Relaxed structures from a DFT study of the aqueous cleavage of the Si-N bond of Si(NH2)3-NHSiH3 (a cluster model of silicon nitride) by HCl; 3 further explicit waters, its parts already together

They can include metastable forms and fragments. Learned potentials proposed many of the starting structures.

The reactants' complex (1 Cl, 17 H, 4 N, 3 O and 2 Si atoms, singlet), relaxed in B3LYP-D4 in a continuum of water:
27
pbc="F F F"
N -0.205 -0.303 -1.442
Si 0.936 -0.638 -0.204
N 1.704 -2.135 -0.362
N -0.134 -0.57 1.287
N 2.091 0.578 0.048
Si 3.769 0.617 -0.394
Cl 0.032 2.59 1.873
O -1.636 2.099 -0.762
O -3.894 0.836 0.079
O -2.699 -1.545 0.669
H 0.179 -0.12 -2.37
H -1 -0.939 -1.534
H 1.282 -2.899 -0.885
H 2.407 -2.467 0.295
H 0.27 -1.08 2.082
H -0.248 0.422 1.6
H 1.733 1.42 0.518
H 3.959 0.326 -1.838
H 4.572 -0.374 0.368
H 4.274 1.978 -0.095
H -3.201 -0.716 0.458
H -1.164 2.367 0.06
H -1.132 1.304 -1.065
H -4.514 0.811 -0.665
H -3.11 1.349 -0.252
H -1.095 -0.963 1.12
H -3.174 -1.948 1.411

The products' complex (1 Cl, 17 H, 4 N, 3 O and 2 Si atoms, singlet), relaxed in B3LYP-D4 in a continuum of water:
27
pbc="F F F"
N -1.193 -1.048 1.663
Si 0.202 -1.182 0.688
N 0.189 -1.355 -1.05
N 0.408 0.721 0.553
N -1.981 1.809 -0.833
Si -3.045 2.626 0.276
Cl 0.071 -3.592 0.886
O 3.831 0.01 0.06
O 2.694 -1.034 -2.278
O 1.712 -1.267 1.416
H -1.67 -0.166 1.831
H -1.74 -1.853 1.948
H -0.144 -2.253 -1.398
H -0.293 -0.612 -1.56
H 1.253 0.973 0.031
H 0.499 1.162 1.474
H -0.402 1.177 0.072
H -2.338 3.835 0.763
H -4.352 3.046 -0.301
H -3.314 1.7 1.404
H -1.609 2.373 -1.6
H 3.547 -0.313 -0.825
H 3.17 -0.404 0.653
H 1.815 -1.199 -1.832
H 3.042 -1.916 -2.478
H 1.972 -2.167 1.661
H -2.325 0.929 -1.224

An intermediate (1 Cl, 17 H, 4 N, 3 O and 2 Si atoms, singlet), relaxed in B3LYP-D4 in a continuum of water:
27
pbc="F F F"
N 0.073 -1.542 -0.683
Si 0.169 0.371 -0.19
N -0.022 -0.085 1.721
N 0.343 2.262 0.404
N -1.609 0.551 -0.318
Si -2.493 0.887 -1.745
Cl -0.083 -3.334 2.082
O 1.887 0.143 0.13
O 0.367 0.849 -1.84
O 2.818 -2.115 1.411
H -0.706 -1.702 -1.325
H -0.059 -2.196 0.109
H -0.149 -1.098 1.907
H 0.818 0.184 2.242
H -0.316 2.531 1.14
H 1.283 2.498 0.735
H 1.095 0.445 -2.33
H -2.313 -0.125 -2.826
H -3.941 0.88 -1.386
H -2.212 2.215 -2.362
H 0.146 2.876 -0.391
H 2.466 0.388 -0.605
H 1.98 -2.563 1.656
H 2.521 -1.301 0.938
H -0.809 0.388 2.174
H 0.925 -1.85 -1.16
H -2.182 0.443 0.515

An intermediate (1 Cl, 17 H, 4 N, 3 O and 2 Si atoms, singlet), relaxed in B3LYP-D4 in a continuum of water:
27
pbc="F F F"
N 1.593 -1.01 0.239
Si 1.011 0.465 -0.501
N -0.458 0.324 -1.437
N 1.876 1.957 -0.439
N 0.011 0.925 1.141
Si -0.759 2.552 1.28
Cl 2.196 -0.109 -2.524
O -1.316 -2.237 -2.18
O -2.045 -1.048 1.48
O -0.445 -2.95 0.359
H 2.363 -1.46 -0.252
H 1.834 -0.951 1.229
H -1.312 0.722 -1.046
H -0.371 0.64 -2.401
H 2.107 2.377 0.459
H 2.634 2.102 -1.1
H -0.724 0.193 1.287
H -1.791 2.458 2.336
H -1.374 2.883 -0.019
H 0.29 3.516 1.663
H 0.644 0.803 1.943
H -0.973 -1.333 -1.925
H -0.74 -2.529 -2.902
H -2.236 -1.261 2.406
H -1.529 -1.823 1.135
H -0.801 -2.9 -0.557
H 0.315 -2.306 0.327
